Relaxed structures from a DFT study of Mo on Ru's site at the prismatic ⟨a⟩ edge dislocation in Ru (P63/mmc)

They can include metastable forms and reference structures, such as a clean host or a free molecule. Learned potentials proposed many of the starting structures, and made any amorphous part.

The defect in the dipole's cell (MoRu647), relaxed in PBEsol with the first 420 atoms held:
648
Lattice="36.5623 0 0 1.2785 27.9945 0 0 0 8.4954" pbc="T T T"
Ru 24.765 1.202 0.001
Ru 27.54 1.221 0.001
Ru 21.99 1.262 0.001
Ru 30.333 1.317 0.001
Ru 19.19 1.385 0.001
Ru 33.139 1.44 0.001
Ru 16.396 1.511 0.001
Ru 13.59 1.647 0.001
Ru 35.95 1.571 0.001
Ru 2.203 1.706 0.001
Ru 5.069 1.844 0.001
Ru 10.767 1.772 0.001
Ru 7.897 1.909 0.001
Ru 26.142 3.534 0.001
Ru 20.654 3.629 0.001
Ru 23.401 3.554 0.001
Ru 28.887 3.576 0.001
Ru 17.89 3.741 0.001
Ru 31.65 3.666 0.001
Ru 34.426 3.784 0.001
Ru 0.657 3.914 0.001
Ru 15.121 3.865 0.001
Ru 12.313 3.998 0.001
Ru 3.474 4.056 0.001
Ru 9.509 4.143 0.001
Ru 6.395 4.243 0.001
Ru 22.066 5.915 0.001
Ru 24.777 5.869 0.001
Ru 27.488 5.876 0.001
Ru 30.207 5.932 0.001
Ru 19.352 6 0.001
Ru 32.933 6.026 0.001
Ru 16.627 6.112 0.001
Ru 35.669 6.143 0.001
Ru 13.882 6.231 0.001
Ru 1.887 6.271 0.001
Ru 4.671 6.44 0
Ru 8.126 6.424 0.002
Ru 11.076 6.373 0.001
Ru 20.774 8.295 0.001
Ru 18.115 8.397 0.001
Ru 34.137 8.417 0.001
Ru 15.479 8.521 0.001
Ru 36.764 8.554 0.001
Ru 2.775 8.739 0.001
Ru 12.884 8.674 0.001
Ru 5.314 8.927 0
Ru 10.343 8.872 0.001
Ru 7.816 8.973 0
Ru 16.89 10.828 0.001
Ru 1.378 11.002 0.001
Ru 14.286 10.968 0.001
Ru 11.699 11.111 0
Ru 3.963 11.15 0
Ru 9.12 11.232 0
Ru 6.54 11.268 0
Ru 15.657 13.281 0.001
Ru 2.6 13.446 0.001
Ru 13.059 13.422 0.001
Ru 10.453 13.534 0
Ru 5.211 13.555 0
Ru 7.834 13.588 0
Ru 14.404 15.726 0.001
Ru 3.868 15.844 0.001
Ru 11.784 15.834 0.001
Ru 6.508 15.903 0
Ru 9.151 15.898 0
Ru 15.769 18.034 0.001
Ru 2.503 18.141 0.001
Ru 13.133 18.141 0.001
Ru 5.159 18.216 0.001
Ru 7.822 18.243 0
Ru 10.483 18.217 0.001
Ru 17.189 20.329 0.001
Ru 1.092 20.422 0.001
Ru 14.523 20.439 0.001
Ru 3.776 20.514 0.001
Ru 11.845 20.524 0.001
Ru 6.469 20.566 0.001
Ru 9.158 20.57 0.001
Ru 15.982 22.708 0.001
Ru 2.343 22.786 0.001
Ru 13.249 22.813 0.001
Ru 5.077 22.868 0.001
Ru 7.804 22.904 0.001
Ru 10.526 22.884 0.001
Ru 20.261 24.809 0.001
Ru 17.467 24.945 0.001
Ru 34.643 24.894 0.001
Ru 37.432 25.022 0.001
Ru 3.651 25.136 0.001
Ru 14.694 25.067 0.001
Ru 6.417 25.216 0.001
Ru 9.171 25.229 0.001
Ru 11.925 25.176 0.001
Ru 21.782 27.03 0.001
Ru 33.114 27.098 0.001
Ru 18.981 27.157 0.001
Ru 35.924 27.229 0.001
Ru 16.175 27.292 0.001
Ru 2.173 27.36 0.001
Ru 13.38 27.418 0.001
Ru 4.981 27.483 0.001
Ru 10.567 27.534 0.001
Ru 7.786 27.562 0.001
Ru 26.152 0.435 2.125
Ru 23.372 0.461 2.125
Ru 28.958 0.516 2.125
Ru 20.559 0.578 2.125
Ru 31.766 0.639 2.125
Ru 17.763 0.703 2.125
Ru 14.957 0.839 2.125
Ru 34.579 0.771 2.125
Ru 0.827 0.902 2.125
Ru 3.659 1.037 2.125
Ru 12.157 0.965 2.125
Ru 6.496 1.134 2.125
Ru 9.307 1.102 2.125
Ru 22.014 2.82 2.125
Ru 24.768 2.768 2.125
Ru 27.522 2.782 2.125
Ru 19.245 2.928 2.125
Ru 30.288 2.863 2.125
Ru 16.472 3.05 2.125
Ru 33.07 2.978 2.125
Ru 35.86 3.106 2.125
Ru 2.108 3.243 2.125
Ru 13.678 3.187 2.125
Ru 10.872 3.315 2.124
Ru 4.968 3.399 2.125
Ru 7.934 3.515 2.124
Ru 23.413 5.112 2.125
Ru 26.134 5.093 2.125
Ru 28.861 5.13 2.125
Ru 20.689 5.183 2.125
Ru 31.595 5.213 2.125
Ru 17.957 5.288 2.125
Ru 34.339 5.323 2.125
Ru 0.541 5.446 2.125
Ru 15.217 5.404 2.125
Ru 12.43 5.527 2.125
Ru 3.346 5.568 2.125
Ru 6.318 5.638 2.125
Ru 9.603 5.611 2.124
Ru 22.092 7.472 2.125
Ru 19.414 7.556 2.125
Ru 16.748 7.666 2.125
Ru 35.508 7.695 2.125
Ru 1.57 7.84 2.125
Ru 14.112 7.795 2.125
Ru 4.108 8.04 2.125
Ru 6.596 8.019 2.122
Ru 11.534 7.96 2.124
Ru 9.025 8.075 2.125
Ru 18.169 9.961 2.125
Ru 15.552 10.085 2.125
Ru 36.681 10.11 2.125
Ru 12.957 10.219 2.124
Ru 2.706 10.267 2.124
Ru 5.28 10.43 2.124
Ru 10.38 10.374 2.124
Ru 7.823 10.495 2.124
Ru 16.926 12.399 2.125
Ru 14.328 12.541 2.125
Ru 1.331 12.571 2.125
Ru 3.927 12.704 2.124
Ru 11.735 12.678 2.124
Ru 6.529 12.803 2.124
Ru 9.135 12.777 2.124
Ru 15.679 14.852 2.125
Ru 2.579 14.997 2.124
Ru 13.073 14.981 2.124
Ru 5.198 15.096 2.124
Ru 7.83 15.126 2.124
Ru 10.457 15.081 2.124
Ru 14.427 17.294 2.125
Ru 3.847 17.399 2.124
Ru 11.796 17.395 2.124
Ru 6.497 17.454 2.124
Ru 9.149 17.451 2.124
Ru 15.822 19.598 2.125
Ru 2.46 19.695 2.125
Ru 13.163 19.7 2.124
Ru 5.136 19.769 2.124
Ru 7.815 19.795 2.124
Ru 10.493 19.772 2.124
Ru 17.312 21.883 2.125
Ru 1.005 21.973 2.125
Ru 14.585 21.995 2.125
Ru 3.73 22.066 2.125
Ru 6.45 22.121 2.124
Ru 9.16 22.127 2.124
Ru 11.872 22.081 2.124
Ru 18.818 24.131 2.125
Ru 36.076 24.216 2.125
Ru 2.289 24.333 2.125
Ru 16.049 24.255 2.125
Ru 5.052 24.422 2.124
Ru 10.537 24.442 2.125
Ru 13.284 24.367 2.125
Ru 7.796 24.463 2.124
Ru 20.35 26.348 2.125
Ru 34.553 26.429 2.125
Ru 17.544 26.485 2.125
Ru 14.748 26.611 2.125
Ru 37.363 26.559 2.125
Ru 3.606 26.682 2.125
Ru 11.949 26.733 2.125
Ru 6.4 26.777 2.125
Ru 9.174 26.795 2.124
Ru 24.765 1.202 4.249
Ru 27.54 1.221 4.249
Ru 21.99 1.262 4.249
Ru 30.333 1.317 4.249
Ru 19.19 1.385 4.249
Ru 33.139 1.44 4.249
Ru 16.396 1.511 4.249
Ru 13.59 1.647 4.249
Ru 35.95 1.571 4.249
Ru 2.203 1.706 4.249
Ru 5.069 1.844 4.248
Ru 10.767 1.772 4.249
Ru 7.897 1.909 4.248
Ru 26.142 3.534 4.249
Ru 20.654 3.629 4.249
Ru 23.401 3.554 4.249
Ru 28.887 3.576 4.249
Ru 17.89 3.741 4.249
Ru 31.65 3.666 4.249
Ru 34.426 3.784 4.249
Ru 0.657 3.914 4.249
Ru 15.121 3.864 4.249
Ru 12.313 3.998 4.249
Ru 3.474 4.056 4.248
Ru 9.509 4.143 4.249
Ru 6.395 4.243 4.249
Ru 22.066 5.915 4.249
Ru 24.777 5.869 4.249
Ru 27.488 5.876 4.249
Ru 30.207 5.932 4.249
Ru 19.352 6 4.249
Ru 32.933 6.026 4.249
Ru 16.627 6.112 4.249
Ru 35.669 6.143 4.249
Ru 13.882 6.231 4.248
Ru 1.887 6.271 4.248
Ru 4.671 6.439 4.248
Ru 8.126 6.424 4.25
Ru 11.076 6.373 4.249
Ru 20.774 8.295 4.249
Ru 18.115 8.397 4.249
Ru 34.137 8.417 4.249
Ru 15.479 8.521 4.249
Ru 36.764 8.554 4.249
Ru 2.775 8.739 4.248
Ru 12.884 8.674 4.248
Ru 5.314 8.927 4.248
Ru 10.343 8.872 4.249
Ru 7.816 8.973 4.247
Ru 16.89 10.828 4.249
Ru 1.378 11.002 4.248
Ru 14.286 10.968 4.249
Ru 11.699 11.111 4.248
Ru 3.963 11.15 4.248
Ru 9.12 11.232 4.248
Ru 6.54 11.268 4.248
Ru 15.657 13.281 4.249
Ru 2.6 13.446 4.248
Ru 13.059 13.422 4.248
Ru 10.453 13.534 4.248
Ru 5.211 13.555 4.248
Ru 7.834 13.588 4.248
Ru 14.404 15.726 4.248
Ru 3.868 15.844 4.248
Ru 11.784 15.834 4.248
Ru 6.508 15.903 4.248
Ru 9.151 15.898 4.248
Ru 15.769 18.034 4.249
Ru 2.503 18.141 4.248
Ru 13.133 18.141 4.248
Ru 5.159 18.216 4.248
Ru 7.822 18.243 4.248
Ru 10.483 18.217 4.248
Ru 17.189 20.329 4.249
Ru 1.092 20.422 4.249
Ru 14.523 20.439 4.248
Ru 3.776 20.514 4.248
Ru 11.845 20.524 4.248
Ru 6.469 20.566 4.248
Ru 9.158 20.57 4.248
Ru 15.982 22.708 4.249
Ru 2.343 22.786 4.249
Ru 13.249 22.813 4.248
Ru 5.077 22.868 4.248
Ru 7.804 22.904 4.248
Ru 10.526 22.884 4.248
Ru 20.261 24.809 4.249
Ru 17.467 24.945 4.249
Ru 34.643 24.894 4.249
Ru 37.432 25.022 4.249
Ru 3.651 25.136 4.249
Ru 14.694 25.067 4.249
Ru 6.417 25.216 4.248
Ru 9.171 25.229 4.248
Ru 11.925 25.176 4.248
Ru 21.782 27.03 4.249
Ru 33.114 27.098 4.249
Ru 18.981 27.157 4.249
Ru 35.924 27.229 4.249
Ru 16.175 27.292 4.249
Ru 2.173 27.36 4.249
Ru 13.38 27.418 4.249
Ru 4.981 27.483 4.249
Ru 10.567 27.534 4.248
Ru 7.786 27.562 4.248
Ru 26.152 0.435 6.373
Ru 23.372 0.461 6.373
Ru 28.958 0.516 6.373
Ru 20.559 0.578 6.373
Ru 31.766 0.639 6.373
Ru 17.763 0.703 6.373
Ru 14.957 0.839 6.372
Ru 34.579 0.771 6.373
Ru 0.827 0.902 6.372
Ru 3.659 1.037 6.372
Ru 12.157 0.965 6.373
Ru 6.496 1.134 6.372
Ru 9.307 1.102 6.372
Ru 22.014 2.82 6.373
Ru 24.768 2.768 6.373
Ru 27.522 2.782 6.373
Ru 19.245 2.928 6.373
Ru 30.288 2.863 6.373
Ru 16.472 3.05 6.373
Ru 33.07 2.978 6.373
Ru 35.86 3.106 6.372
Ru 2.108 3.243 6.372
Ru 13.678 3.187 6.373
Ru 10.872 3.315 6.372
Ru 4.968 3.399 6.372
Ru 7.934 3.515 6.372
Ru 23.413 5.112 6.373
Ru 26.134 5.093 6.373
Ru 28.861 5.13 6.373
Ru 20.689 5.183 6.373
Ru 31.595 5.213 6.373
Ru 17.957 5.288 6.373
Ru 34.339 5.323 6.372
Ru 0.541 5.446 6.372
Ru 15.217 5.404 6.373
Ru 12.43 5.527 6.373
Ru 3.346 5.568 6.373
Ru 6.318 5.638 6.373
Ru 9.602 5.611 6.372
Ru 22.092 7.472 6.373
Ru 19.414 7.556 6.373
Ru 16.748 7.666 6.373
Ru 35.508 7.695 6.373
Ru 1.57 7.84 6.373
Ru 14.112 7.795 6.372
Ru 4.108 8.04 6.372
Ru 6.596 8.019 6.37
Ru 11.534 7.96 6.372
Ru 9.025 8.075 6.372
Ru 18.169 9.961 6.373
Ru 15.552 10.085 6.372
Ru 36.681 10.11 6.372
Ru 12.957 10.219 6.372
Ru 2.706 10.267 6.372
Ru 5.28 10.43 6.371
Ru 10.38 10.374 6.372
Ru 7.823 10.495 6.371
Ru 16.926 12.399 6.372
Ru 14.328 12.541 6.372
Ru 1.331 12.571 6.372
Ru 3.927 12.704 6.372
Ru 11.735 12.678 6.372
Ru 6.529 12.803 6.371
Ru 9.135 12.777 6.371
Ru 15.679 14.852 6.372
Ru 2.579 14.997 6.372
Ru 13.073 14.981 6.372
Ru 5.198 15.096 6.371
Ru 7.83 15.126 6.372
Ru 10.457 15.081 6.371
Ru 14.427 17.294 6.372
Ru 3.847 17.399 6.372
Ru 11.796 17.395 6.372
Ru 6.497 17.454 6.372
Ru 9.149 17.451 6.372
Ru 15.822 19.598 6.372
Ru 2.46 19.695 6.372
Ru 13.163 19.7 6.372
Ru 5.136 19.769 6.372
Ru 7.815 19.795 6.372
Ru 10.493 19.772 6.372
Ru 17.312 21.883 6.372
Ru 1.005 21.973 6.372
Ru 14.585 21.995 6.372
Ru 3.73 22.066 6.372
Ru 6.45 22.121 6.372
Ru 9.16 22.127 6.372
Ru 11.872 22.081 6.372
Ru 18.818 24.131 6.372
Ru 36.076 24.216 6.373
Ru 2.289 24.333 6.372
Ru 16.049 24.255 6.372
Ru 5.052 24.422 6.372
Ru 10.537 24.442 6.372
Ru 13.284 24.367 6.372
Ru 7.796 24.463 6.372
Ru 20.35 26.348 6.372
Ru 34.553 26.429 6.373
Ru 17.544 26.485 6.372
Ru 14.748 26.611 6.372
Ru 37.363 26.559 6.372
Ru 3.606 26.682 6.372
Ru 11.949 26.733 6.372
Ru 6.4 26.777 6.372
Ru 9.174 26.795 6.372
Ru 23.445 8.224 0.001
Ru 26.123 8.201 0.001
Ru 28.802 8.229 0.001
Ru 31.477 8.305 0.001
Ru 24.787 10.542 0
Ru 27.44 10.545 0.001
Ru 22.142 10.6 0
Ru 30.089 10.598 0.001
Ru 19.509 10.7 0.001
Ru 32.725 10.706 0.001
Ru 35.343 10.843 0.001
Ru 23.477 12.913 0.002
Ru 26.105 12.869 0
Ru 28.738 12.902 0.001
Ru 20.862 13.013 0.001
Ru 31.356 13.004 0.002
Ru 18.256 13.142 0.001
Ru 33.964 13.142 0.001
Ru 36.562 13.297 0.001
Ru 24.8 15.22 0.002
Ru 22.197 15.316 0.001
Ru 30.005 15.301 0.002
Ru 32.605 15.432 0.001
Ru 19.606 15.451 0
Ru 17.009 15.595 0.001
Ru 35.2 15.592 0
Ru 1.246 15.732 0.001
Ru 23.547 17.619 0.001
Ru 31.23 17.739 0.001
Ru 20.972 17.774 0
Ru 18.382 17.909 0.002
Ru 33.818 17.893 0
Ru 36.429 18.025 0.001
Ru 24.897 19.936 0.001
Ru 22.392 20.029 0.001
Ru 27.328 19.972 0.002
Ru 29.823 19.97 0.002
Ru 19.82 20.2 0.001
Ru 32.365 20.163 0
Ru 34.992 20.306 0
Ru 24.351 22.396 0.002
Ru 27.648 22.356 0.002
Ru 30.599 22.438 0
Ru 21.512 22.468 0.001
Ru 18.723 22.592 0.001
Ru 33.401 22.555 0.001
Ru 36.163 22.677 0.001
Ru 26.021 24.48 0.003
Ru 28.978 24.608 0
Ru 23.066 24.68 0.002
Ru 31.835 24.759 0.002
Ru 24.634 26.891 0.001
Ru 27.445 26.865 0.001
Ru 30.284 26.964 0.002
Ru 24.78 7.426 2.125
Ru 27.47 7.43 2.125
Ru 30.161 7.485 2.125
Ru 32.847 7.576 2.125
Ru 23.454 9.781 2.125
Ru 26.115 9.752 2.125
Ru 28.779 9.78 2.125
Ru 20.803 9.853 2.125
Ru 31.432 9.861 2.125
Ru 34.069 9.974 2.125
Ru 24.783 12.091 2.125
Ru 27.429 12.096 2.125
Ru 30.069 12.15 2.125
Ru 22.15 12.16 2.125
Ru 19.532 12.268 2.125
Ru 32.692 12.268 2.125
Ru 35.298 12.41 2.125
Ru 26.091 14.405 2.125
Ru 28.734 14.441 2.125
Ru 23.48 14.459 2.124
Ru 20.872 14.569 2.125
Ru 31.336 14.557 2.125
Ru 18.277 14.712 2.125
Ru 33.937 14.704 2.125
Ru 36.534 14.86 2.125
Mo 27.392 16.728 2.125
Ru 24.801 16.754 2.124
Ru 22.226 16.882 2.125
Ru 29.979 16.85 2.124
Ru 19.648 17.025 2.125
Ru 32.563 17.002 2.124
Ru 17.044 17.166 2.125
Ru 35.153 17.158 2.125
Ru 1.213 17.294 2.125
Ru 26.104 19.043 2.124
Ru 23.579 19.116 2.125
Ru 28.614 19.092 2.124
Ru 21.043 19.318 2.125
Ru 31.161 19.265 2.124
Ru 33.735 19.448 2.125
Ru 18.455 19.473 2.125
Ru 36.362 19.583 2.125
Ru 22.872 21.62 2.125
Ru 25.854 21.598 2.126
Ru 29.278 21.573 2.125
Ru 32.056 21.733 2.125
Ru 20.058 21.765 2.125
Ru 34.834 21.857 2.125
Ru 27.566 23.761 2.125
Ru 24.434 23.855 2.125
Ru 30.466 23.948 2.125
Ru 21.628 23.995 2.125
Ru 33.285 24.087 2.125
Ru 26.046 26.087 2.126
Ru 23.173 26.224 2.125
Ru 28.875 26.16 2.125
Ru 31.74 26.296 2.125
Ru 23.445 8.224 4.249
Ru 26.123 8.201 4.249
Ru 28.802 8.228 4.249
Ru 31.477 8.305 4.249
Ru 24.787 10.542 4.249
Ru 27.44 10.545 4.249
Ru 22.142 10.6 4.249
Ru 30.089 10.598 4.25
Ru 19.509 10.7 4.249
Ru 32.725 10.706 4.25
Ru 35.343 10.843 4.249
Ru 23.477 12.913 4.248
Ru 26.105 12.869 4.249
Ru 28.738 12.902 4.25
Ru 20.862 13.013 4.249
Ru 31.356 13.004 4.248
Ru 18.256 13.142 4.249
Ru 33.964 13.142 4.248
Ru 36.562 13.297 4.249
Ru 24.8 15.22 4.248
Ru 22.197 15.316 4.249
Ru 30.006 15.301 4.247
Ru 32.605 15.432 4.249
Ru 19.606 15.451 4.249
Ru 17.009 15.595 4.248
Ru 35.2 15.592 4.249
Ru 1.246 15.732 4.248
Ru 23.547 17.619 4.247
Ru 31.231 17.739 4.248
Ru 20.972 17.774 4.25
Ru 18.382 17.909 4.249
Ru 33.818 17.892 4.249
Ru 36.429 18.025 4.248
Ru 24.897 19.935 4.247
Ru 22.392 20.029 4.25
Ru 27.328 19.971 4.247
Ru 29.824 19.969 4.246
Ru 19.82 20.2 4.249
Ru 32.365 20.163 4.248
Ru 34.992 20.306 4.249
Ru 24.351 22.396 4.25
Ru 27.647 22.357 4.249
Ru 30.6 22.438 4.249
Ru 21.512 22.468 4.249
Ru 18.723 22.591 4.249
Ru 33.401 22.555 4.249
Ru 36.163 22.677 4.249
Ru 26.021 24.48 4.25
Ru 28.978 24.608 4.25
Ru 23.066 24.68 4.25
Ru 31.835 24.759 4.248
Ru 24.634 26.892 4.249
Ru 27.445 26.865 4.249
Ru 30.284 26.964 4.249
Ru 27.404 15.193 4.257
Ru 26.1 17.51 4.254
Ru 28.656 17.582 4.255
Ru 24.779 7.426 6.373
Ru 27.47 7.431 6.373
Ru 30.162 7.484 6.373
Ru 32.846 7.576 6.372
Ru 23.453 9.779 6.373
Ru 26.115 9.755 6.373
Ru 28.778 9.782 6.373
Ru 20.803 9.853 6.373
Ru 31.433 9.859 6.373
Ru 34.069 9.974 6.373
Ru 24.784 12.097 6.372
Ru 27.429 12.096 6.372
Ru 22.151 12.161 6.373
Ru 30.069 12.155 6.372
Ru 19.532 12.267 6.373
Ru 32.69 12.269 6.373
Ru 35.298 12.41 6.372
Ru 26.093 14.41 6.373
Ru 28.732 14.448 6.373
Ru 23.479 14.459 6.372
Ru 20.874 14.57 6.373
Ru 31.336 14.555 6.372
Ru 18.277 14.712 6.373
Ru 33.935 14.705 6.372
Ru 36.534 14.86 6.372
Ru 27.389 16.739 6.372
Ru 24.807 16.755 6.372
Ru 29.973 16.847 6.373
Ru 22.231 16.881 6.372
Ru 19.646 17.025 6.373
Ru 32.558 17.001 6.372
Ru 17.045 17.166 6.373
Ru 35.155 17.158 6.372
Ru 1.212 17.295 6.372
Ru 26.11 19.036 6.371
Ru 23.585 19.118 6.373
Ru 28.616 19.086 6.373
Ru 21.046 19.317 6.373
Ru 31.156 19.266 6.372
Ru 33.732 19.447 6.372
Ru 18.455 19.472 6.373
Ru 36.362 19.583 6.372
Ru 22.871 21.619 6.372
Ru 25.842 21.589 6.374
Ru 29.278 21.566 6.373
Ru 32.055 21.731 6.373
Ru 20.058 21.765 6.373
Ru 34.833 21.858 6.373
Ru 27.564 23.759 6.373
Ru 24.435 23.854 6.373
Ru 30.469 23.949 6.373
Ru 21.627 23.995 6.373
Ru 33.285 24.087 6.373
Ru 26.046 26.087 6.373
Ru 23.173 26.223 6.373
Ru 28.875 26.16 6.373
Ru 31.739 26.295 6.373
Ru 27.404 15.193 8.487
Ru 26.101 17.511 8.491
Ru 28.656 17.582 8.489
